Relaxed point defects in Mg2Al2O5 (Pmma)

Each is one defect in a periodic cell, named by the atoms that it adds and removes. Nearby atoms may have rearranged, and its site needn't be the most stable one. Unless it was free, the lattice is the bulk crystal's, which may come from another functional.

One interstitial Cu atom (Al128CuMg128O320, charge +2, atomic moments summing to 0.9 μB), relaxed in r2SCAN:
577
Lattice="11.6242 -11.5231 0 -11.6242 -11.5231 0 0 0 -20.1134" pbc="T T T"
O -4.362 -18.568 -20.043
O 1.452 -18.569 -20.047
O -4.362 -16.002 -20.042
O 1.452 -16.007 -20.036
O -10.172 -12.804 -20.039
O -4.356 -12.806 -20.042
O 1.452 -12.809 -20.04
O 7.261 -12.807 -20.042
O -10.172 -10.243 -20.05
O -4.357 -10.241 -20.043
O 1.452 -10.243 -20.041
O 7.262 -10.241 -20.043
O -4.358 -7.044 -20.043
O 1.452 -7.045 -20.041
O -4.358 -4.479 -20.042
O 1.452 -4.48 -20.042
Mg -1.478 -20.167 -19.096
Mg -7.263 -14.411 -19.069
Mg -1.453 -14.399 -19.068
Mg 4.359 -14.399 -19.068
Mg -7.24 -8.644 -19.096
Mg -1.448 -8.643 -19.067
Mg 4.355 -8.643 -19.067
Mg -1.455 -2.888 -19.069
Al 1.453 -18.713 -18.168
O -5.637 -17.284 -18.234
O -3.091 -17.287 -18.236
O 0.181 -17.299 -18.225
O 2.724 -17.299 -18.225
O -11.442 -11.515 -18.226
O -8.901 -11.515 -18.227
O -5.626 -11.523 -18.236
O -3.081 -11.525 -18.234
O 0.179 -11.526 -18.233
O 2.726 -11.526 -18.234
O 5.986 -11.525 -18.233
O 8.531 -11.523 -18.237
Al -10.171 -10.1 -18.173
O -5.628 -5.764 -18.235
O -3.082 -5.761 -18.234
O 0.179 -5.762 -18.234
O 2.726 -5.762 -18.235
Al -4.363 -15.849 -18.142
Al 1.453 -15.846 -18.141
Al -4.354 -12.96 -18.142
Al 1.453 -12.957 -18.14
Al 7.259 -12.96 -18.142
Al -4.348 -10.091 -18.145
Al 1.453 -10.089 -18.138
Al 7.253 -10.091 -18.145
Al -4.348 -7.195 -18.145
Al 1.453 -7.199 -18.139
Al 7.254 -7.194 -18.145
Al -4.356 -4.326 -18.142
Al 1.453 -4.333 -18.142
Al 1.453 -1.446 -18.147
O 0.202 -20.169 -18.03
O 2.705 -20.169 -18.03
O -5.608 -14.402 -18.003
O -3.108 -14.408 -18.002
O 0.203 -14.41 -18.001
O 2.703 -14.41 -18.002
O 6.014 -14.407 -18.002
O 8.514 -14.402 -18.003
O -5.603 -8.642 -18.003
O -3.106 -8.643 -18.001
O 0.204 -8.644 -18.001
O 2.702 -8.644 -18.002
O 6.013 -8.643 -18.001
O 8.509 -8.642 -18.004
O 0.203 -2.88 -18.005
O 2.704 -2.881 -18.005
Mg -1.464 -17.273 -17.17
Mg 4.369 -17.273 -17.17
Mg -7.253 -11.537 -17.173
Mg -1.448 -11.523 -17.158
Mg 4.353 -11.523 -17.158
Mg 10.159 -11.537 -17.174
Mg -1.449 -5.764 -17.159
Mg 4.354 -5.764 -17.16
Al -0.098 -20.166 -16.216
O -4.36 -15.769 -16.19
O 1.453 -15.77 -16.192
O 7.267 -15.768 -16.19
O -4.356 -13.041 -16.191
O 1.454 -13.044 -16.189
O 7.263 -13.041 -16.191
O -4.354 -10.007 -16.188
O 1.454 -10.009 -16.189
O 7.262 -10.007 -16.189
Al -8.619 -8.642 -16.216
O -4.356 -7.278 -16.188
O 1.454 -7.279 -16.189
O 7.263 -7.278 -16.189
O 1.454 -4.246 -16.192
O 1.454 -1.53 -16.199
O 1.454 -21.506 -16.146
O -1.476 -21.426 -16.145
O -1.469 -18.908 -16.137
O 1.454 -18.842 -16.147
O -7.264 -15.661 -16.136
O -1.453 -15.664 -16.13
O 4.359 -15.663 -16.13
Al -8.698 -14.418 -16.12
Al -5.824 -14.408 -16.118
Al -2.891 -14.402 -16.116
Al -0.018 -14.396 -16.117
Al 2.924 -14.396 -16.116
Al 5.797 -14.402 -16.117
O -7.265 -13.147 -16.133
O -1.453 -13.15 -16.134
O 4.358 -13.15 -16.134
O -7.242 -9.902 -16.145
O -1.449 -9.9 -16.133
O 4.355 -9.9 -16.134
Al -5.783 -8.642 -16.122
Al -2.873 -8.643 -16.115
Al -0.011 -8.643 -16.114
Al 2.917 -8.643 -16.114
Al 5.779 -8.643 -16.115
Al 8.69 -8.642 -16.122
O -7.249 -7.385 -16.137
O -1.45 -7.386 -16.134
O 4.355 -7.386 -16.134
O -1.454 -4.138 -16.136
Al -2.894 -2.885 -16.118
Al -0.02 -2.895 -16.12
O -1.454 -1.624 -16.133
Al -4.376 -17.279 -15.137
Al 1.454 -17.258 -15.14
Al -10.17 -11.578 -15.149
Al -4.338 -11.53 -15.139
Al 1.454 -11.523 -15.132
Al 7.246 -11.53 -15.139
Al -4.34 -5.756 -15.138
Al 1.454 -5.765 -15.133
O -2.721 -20.164 -14.299
O -0.289 -20.184 -14.308
O -2.779 -17.279 -14.302
O -0.143 -17.31 -14.306
O 3.052 -17.31 -14.307
O 5.688 -17.279 -14.302
O -8.525 -14.398 -14.298
O -6.004 -14.407 -14.298
O -2.713 -14.402 -14.295
O -0.192 -14.411 -14.296
O 3.098 -14.411 -14.295
O 5.619 -14.402 -14.296
O -8.573 -11.506 -14.312
O -5.934 -11.53 -14.303
O -2.757 -11.525 -14.301
O -0.138 -11.527 -14.302
O 3.047 -11.526 -14.302
O 5.666 -11.524 -14.301
O 8.843 -11.53 -14.303
O 11.481 -11.506 -14.312
O -8.427 -8.661 -14.307
O -5.996 -8.64 -14.299
O -2.71 -8.643 -14.294
O -0.191 -8.642 -14.295
O 3.097 -8.643 -14.295
O 5.616 -8.642 -14.295
O -2.758 -5.761 -14.301
O -0.138 -5.759 -14.303
O 3.047 -5.759 -14.303
O 5.667 -5.761 -14.301
O -2.714 -2.884 -14.297
O -0.193 -2.875 -14.299
Al -1.521 -18.682 -14.24
Al -1.46 -15.828 -14.236
Al 4.367 -15.828 -14.237
Al -7.254 -12.983 -14.241
Al -1.448 -12.96 -14.234
Al 4.356 -12.961 -14.235
Al -7.186 -10.125 -14.246
Al -1.445 -10.082 -14.234
Al 4.353 -10.082 -14.234
Al 10.094 -10.125 -14.245
Al -7.195 -7.159 -14.24
Al -1.446 -7.204 -14.234
Al 4.353 -7.204 -14.234
Al -1.45 -4.326 -14.236
Al 4.357 -4.326 -14.236
Al -1.463 -1.46 -14.241
Cu 1.454 -20.356 -13.95
O -1.468 -18.712 -12.34
O -1.453 -15.866 -12.345
O 4.361 -15.866 -12.345
Mg -5.713 -14.406 -12.267
Mg -3.002 -14.401 -12.265
Mg 0.097 -14.402 -12.268
Mg 2.811 -14.403 -12.267
Mg 5.909 -14.401 -12.266
Mg 8.621 -14.407 -12.267
O -1.45 -12.957 -12.339
O 4.358 -12.957 -12.339
O -7.262 -12.941 -12.348
O 10.17 -12.941 -12.348
O -7.255 -10.091 -12.341
O -1.45 -10.097 -12.339
O 4.357 -10.097 -12.339
O 10.163 -10.09 -12.341
Mg -5.679 -8.641 -12.262
Mg -2.984 -8.642 -12.263
Mg 0.101 -8.642 -12.267
Mg 2.807 -8.642 -12.266
Mg 5.891 -8.642 -12.264
Mg 8.585 -8.641 -12.262
O -7.249 -7.189 -12.34
O -1.449 -7.187 -12.339
O 4.357 -7.187 -12.339
O -1.45 -4.327 -12.341
O 4.358 -4.327 -12.341
Mg 0.096 -2.881 -12.271
Mg 2.811 -2.881 -12.27
O 1.454 -21.523 -12.249
O 1.454 -18.789 -12.172
Mg -5.749 -17.282 -12.177
Mg -2.994 -17.273 -12.166
Mg 0.062 -17.278 -12.191
Mg 2.846 -17.278 -12.191
Mg -11.575 -11.531 -12.199
Mg -8.766 -11.531 -12.199
Mg -5.721 -11.533 -12.167
Mg -2.966 -11.524 -12.177
Mg 0.075 -11.524 -12.179
Mg 2.833 -11.523 -12.179
Mg 5.874 -11.524 -12.177
Mg 8.629 -11.533 -12.167
Mg -2.967 -5.76 -12.177
Mg 0.075 -5.76 -12.18
Mg 2.834 -5.759 -12.18
Mg -5.722 -5.75 -12.166
O -4.365 -18.712 -12.094
O -4.362 -15.851 -12.094
O 1.454 -15.875 -12.106
O -4.355 -12.955 -12.095
O 1.454 -12.96 -12.097
O 7.262 -12.955 -12.095
O -10.17 -12.922 -12.113
O -4.353 -10.094 -12.095
O 1.454 -10.094 -12.097
O 7.26 -10.094 -12.095
O -4.352 -7.189 -12.094
O 1.454 -7.188 -12.098
O -4.355 -4.328 -12.094
O 1.454 -4.32 -12.098
Mg -0.069 -20.141 -12.028
Mg -8.647 -8.618 -12.028
O 0.011 -23.015 -10.089
O -2.901 -20.164 -10.06
O -2.909 -17.282 -10.052
O 0.004 -17.307 -10.075
O 2.902 -17.307 -10.075
Mg -7.267 -15.83 -10.052
Mg -4.365 -15.827 -10.055
Mg 1.453 -15.829 -10.061
Mg 7.271 -15.827 -10.055
O -8.72 -14.389 -10.069
O -5.814 -14.4 -10.061
O -2.905 -14.406 -10.06
O 0.001 -14.414 -10.065
O 2.905 -14.414 -10.065
O 5.811 -14.406 -10.06
Mg -7.261 -12.98 -10.052
Mg -4.353 -12.979 -10.056
Mg -1.451 -12.976 -10.05
Mg 1.453 -12.976 -10.06
Mg 4.357 -12.976 -10.05
Mg 7.259 -12.979 -10.056
O -8.729 -11.491 -10.089
O -5.811 -11.524 -10.055
O -2.905 -11.524 -10.057
O 0 -11.526 -10.059
O 2.906 -11.527 -10.059
O 5.811 -11.524 -10.057
O 8.717 -11.524 -10.055
Mg -4.346 -10.071 -10.054
Mg 1.453 -10.069 -10.061
Mg 7.252 -10.071 -10.054
O -5.817 -8.641 -10.06
O -2.905 -8.642 -10.058
O 0 -8.641 -10.059
O 2.905 -8.641 -10.059
O 5.811 -8.642 -10.059
Mg -4.346 -7.212 -10.054
Mg 1.453 -7.214 -10.061
Mg 7.252 -7.212 -10.054
O -5.809 -5.759 -10.052
O -2.904 -5.759 -10.057
O 0.001 -5.756 -10.06
O 2.905 -5.755 -10.06
O 5.81 -5.759 -10.057
Mg -1.451 -4.307 -10.052
Mg 1.453 -4.306 -10.062
O -2.904 -2.877 -10.061
O 0.002 -2.866 -10.07
Mg -1.457 -1.457 -10.052
Mg 1.453 -1.451 -10.066
Mg 1.453 -21.596 -9.961
O -0.001 -20.167 -10.04
Mg -1.485 -18.715 -10.002
Mg 1.453 -18.724 -9.993
Mg -1.456 -15.826 -10.049
Mg 4.362 -15.826 -10.049
Mg -7.234 -10.087 -10.008
Mg -1.448 -10.07 -10.049
Mg 4.354 -10.07 -10.049
Mg 10.14 -10.087 -10.009
O -8.717 -8.644 -10.04
Mg -7.233 -7.192 -10.001
Mg -1.448 -7.214 -10.049
Mg 4.354 -7.214 -10.049
O -1.456 -18.714 -8.003
O 4.361 -18.714 -8.002
O -1.452 -15.857 -8.022
O 4.356 -15.857 -8.022
O -1.453 -12.956 -8.02
O 4.357 -12.956 -8.02
O -7.27 -12.948 -8.027
O 10.174 -12.948 -8.027
O -7.265 -10.093 -8.006
O -1.453 -10.093 -8.018
O 4.357 -10.093 -8.018
O 10.169 -10.093 -8.006
O -1.452 -7.19 -8.018
O 4.357 -7.19 -8.018
O -1.451 -4.326 -8.022
O 4.356 -4.326 -8.022
Mg -2.846 -17.277 -7.918
Mg -0.077 -17.277 -7.911
Mg 2.981 -17.277 -7.911
Mg 5.75 -17.276 -7.917
Mg -8.642 -11.529 -7.909
Mg -5.875 -11.529 -7.919
Mg -2.831 -11.523 -7.93
Mg -0.071 -11.522 -7.933
Mg 2.974 -11.522 -7.933
Mg 5.734 -11.523 -7.93
Mg 8.779 -11.529 -7.92
Mg 11.546 -11.529 -7.909
Mg -2.83 -5.759 -7.93
Mg -0.071 -5.761 -7.934
Mg 2.974 -5.761 -7.934
Mg 5.734 -5.76 -7.93
Mg -2.826 -20.165 -7.83
Mg -0.114 -20.163 -7.798
O -4.36 -18.712 -7.777
O 1.452 -18.717 -7.78
O -4.362 -15.855 -7.777
O 1.452 -15.865 -7.781
Mg -8.624 -14.405 -7.845
Mg -5.91 -14.404 -7.842
Mg -2.81 -14.402 -7.842
Mg -0.097 -14.401 -7.843
Mg 3.001 -14.401 -7.843
Mg 5.714 -14.402 -7.842
O -4.36 -12.951 -7.778
O 1.452 -12.956 -7.781
O 7.264 -12.951 -7.778
O -10.172 -12.939 -7.783
O -10.172 -10.09 -7.781
O -4.36 -10.094 -7.778
O 1.452 -10.096 -7.78
O 7.265 -10.095 -7.778
Mg -8.606 -8.639 -7.798
Mg -5.894 -8.642 -7.83
Mg -2.803 -8.641 -7.84
Mg -0.094 -8.642 -7.846
Mg 2.999 -8.642 -7.847
Mg 5.707 -8.642 -7.839
O -4.359 -7.189 -7.777
O 1.452 -7.186 -7.78
O -4.358 -4.332 -7.777
O 1.452 -4.326 -7.783
Mg -2.809 -2.881 -7.843
Mg -0.095 -2.882 -7.844
Al 1.452 -18.721 -5.863
Al -4.363 -15.842 -5.877
Al 1.452 -15.84 -5.875
Al -4.357 -12.965 -5.877
Al 1.452 -12.962 -5.881
Al 7.262 -12.965 -5.877
Al -10.172 -10.086 -5.862
Al -4.355 -10.083 -5.875
Al 1.452 -10.082 -5.883
Al 7.259 -10.083 -5.876
Al -4.355 -7.201 -5.875
Al 1.452 -7.202 -5.883
Al 7.259 -7.201 -5.875
Al -4.356 -4.319 -5.877
Al 1.452 -4.322 -5.882
Al 1.452 -1.444 -5.875
O 0.197 -20.166 -5.811
O 2.708 -20.166 -5.812
O -5.673 -17.284 -5.814
O -3.05 -17.284 -5.811
O 0.14 -17.288 -5.81
O 2.763 -17.288 -5.81
O -5.619 -14.402 -5.822
O -3.101 -14.405 -5.822
O 0.194 -14.407 -5.823
O 2.711 -14.407 -5.824
O 6.006 -14.405 -5.822
O 8.525 -14.401 -5.822
O -11.484 -11.519 -5.811
O -8.861 -11.519 -5.811
O -5.673 -11.523 -5.813
O -3.049 -11.524 -5.813
O 0.14 -11.525 -5.816
O 2.763 -11.525 -5.816
O 5.952 -11.524 -5.814
O 8.576 -11.523 -5.812
O -5.616 -8.642 -5.819
O -3.1 -8.642 -5.821
O 0.194 -8.642 -5.824
O 2.712 -8.642 -5.825
O 6.006 -8.642 -5.821
O 8.522 -8.642 -5.819
O -5.671 -5.761 -5.811
O -3.048 -5.76 -5.813
O 0.141 -5.759 -5.817
O 2.763 -5.758 -5.817
O 0.194 -2.876 -5.825
O 2.711 -2.876 -5.825
Al -1.457 -17.284 -4.98
Al 4.361 -17.284 -4.979
Al -7.263 -11.524 -4.979
Al -1.452 -11.523 -4.986
Al 4.356 -11.523 -4.986
Al 10.167 -11.524 -4.979
Al -1.452 -5.762 -4.986
Al 4.356 -5.762 -4.986
O 1.453 -21.421 -3.972
Al 0.013 -20.166 -3.994
Al 2.893 -20.165 -3.994
O 1.453 -18.91 -3.972
O -4.36 -15.658 -3.982
O 1.453 -15.659 -3.983
O 7.266 -15.658 -3.982
Al -5.798 -14.405 -4.004
Al -2.921 -14.403 -4.004
Al 0.015 -14.402 -4.005
Al 2.891 -14.402 -4.004
Al 5.827 -14.403 -4.004
Al 8.703 -14.404 -4.004
O 1.453 -13.15 -3.984
O -4.359 -13.15 -3.982
O 7.265 -13.15 -3.982
O -4.357 -9.898 -3.98
O 1.453 -9.898 -3.986
O 7.264 -9.898 -3.98
Al -5.792 -8.642 -4.001
Al -2.917 -8.643 -4.003
Al 0.017 -8.642 -4.007
Al 2.889 -8.642 -4.007
Al 5.822 -8.643 -4.003
Al 8.698 -8.642 -4.002
O -4.357 -7.388 -3.98
O 1.453 -7.387 -3.986
O 7.263 -7.388 -3.98
O 1.453 -4.135 -3.985
Al 0.014 -2.883 -4.005
Al 2.891 -2.883 -4.005
O 1.453 -1.626 -3.983
O -1.453 -21.53 -3.926
O -1.454 -18.802 -3.926
O -7.267 -15.768 -3.93
O -1.453 -15.769 -3.929
O 4.358 -15.769 -3.928
O -7.266 -13.039 -3.929
O -1.453 -13.04 -3.93
O 4.357 -13.04 -3.93
O -7.266 -10.006 -3.926
O -1.452 -10.008 -3.931
O 4.358 -10.008 -3.93
O -7.266 -7.279 -3.926
O -1.452 -7.277 -3.931
O 4.357 -7.277 -3.93
O -1.452 -4.245 -3.93
O -1.453 -1.516 -3.929
Mg -4.362 -17.284 -2.964
Mg 1.453 -17.28 -2.96
Mg -10.171 -11.529 -2.959
Mg -4.354 -11.524 -2.963
Mg 1.453 -11.522 -2.967
Mg 7.261 -11.524 -2.963
Mg -4.355 -5.76 -2.963
Mg 1.453 -5.763 -2.967
O -2.703 -20.166 -2.113
O -0.21 -20.166 -2.112
O -8.514 -14.404 -2.116
O -6.018 -14.405 -2.116
O -2.7 -14.404 -2.116
O -0.204 -14.406 -2.116
O 3.11 -14.406 -2.116
O 5.606 -14.404 -2.116
O -8.508 -8.643 -2.112
O -6.015 -8.643 -2.113
O -2.697 -8.643 -2.118
O -0.203 -8.643 -2.119
O 3.108 -8.643 -2.118
O 5.603 -8.643 -2.118
O -2.7 -2.882 -2.116
O -0.205 -2.881 -2.117
Al -1.457 -18.717 -1.984
Al 4.364 -18.717 -1.984
Al -1.454 -15.847 -1.984
Al 4.36 -15.847 -1.984
Al -7.263 -12.962 -1.984
Al -1.45 -12.957 -1.984
Al 4.357 -12.957 -1.984
Al 10.17 -12.962 -1.984
Al -7.259 -10.092 -1.984
Al -1.448 -10.089 -1.985
Al 4.355 -10.089 -1.985
Al 10.166 -10.092 -1.984
Al -1.449 -7.197 -1.985
Al 4.356 -7.197 -1.985
Al -1.451 -4.329 -1.985
Al 4.358 -4.329 -1.985
O -2.728 -17.282 -1.887
O -0.179 -17.284 -1.886
O 3.086 -17.284 -1.886
O 5.636 -17.282 -1.887
O -8.537 -11.525 -1.886
O -5.988 -11.527 -1.887
O -2.724 -11.523 -1.887
O -0.176 -11.524 -1.887
O 3.083 -11.524 -1.887
O 5.632 -11.523 -1.887
O 8.895 -11.526 -1.887
O 11.445 -11.525 -1.887
O -2.725 -5.762 -1.888
O -0.176 -5.762 -1.888
O 3.083 -5.762 -1.888
O 5.633 -5.763 -1.888
Mg 1.453 -20.166 -1.071
Mg -4.359 -14.404 -1.062
Mg 1.453 -14.404 -1.059
Mg 7.265 -14.405 -1.062
Mg -4.351 -8.643 -1.064
Mg 1.453 -8.644 -1.059
Mg 7.257 -8.643 -1.064
Mg 1.453 -2.885 -1.061
O -1.453 -18.561 -0.079
O 4.361 -18.561 -0.079
O -1.451 -16.005 -0.075
O 4.359 -16.005 -0.074
O -7.265 -12.805 -0.075
O -1.451 -12.804 -0.08
O 4.358 -12.804 -0.08
O 10.173 -12.805 -0.075
O -7.263 -10.249 -0.079
O -1.45 -10.243 -0.079
O 4.358 -10.243 -0.079
O 10.171 -10.25 -0.079
O -1.451 -7.044 -0.08
O 4.359 -7.044 -0.08
O -1.451 -4.483 -0.08
O 4.359 -4.483 -0.08
Al -2.912 -17.282 -0.008
Al -0.004 -17.281 -0.009
Al 2.91 -17.281 -0.01
Al -8.713 -11.53 -0.011
Al -5.805 -11.528 -0.008
Al -2.901 -11.523 -0.007
Al 0.002 -11.523 -0.005
Al 2.904 -11.523 -0.006
Al 5.807 -11.523 -0.007
Al 8.711 -11.528 -0.009
Al -5.806 -5.759 -0.008
Al -2.901 -5.763 -0.008
Al 0.002 -5.764 -0.006
Al 2.904 -5.764 -0.007
Al 5.807 -5.763 -0.007
Al -0.004 -0.006 -0.011
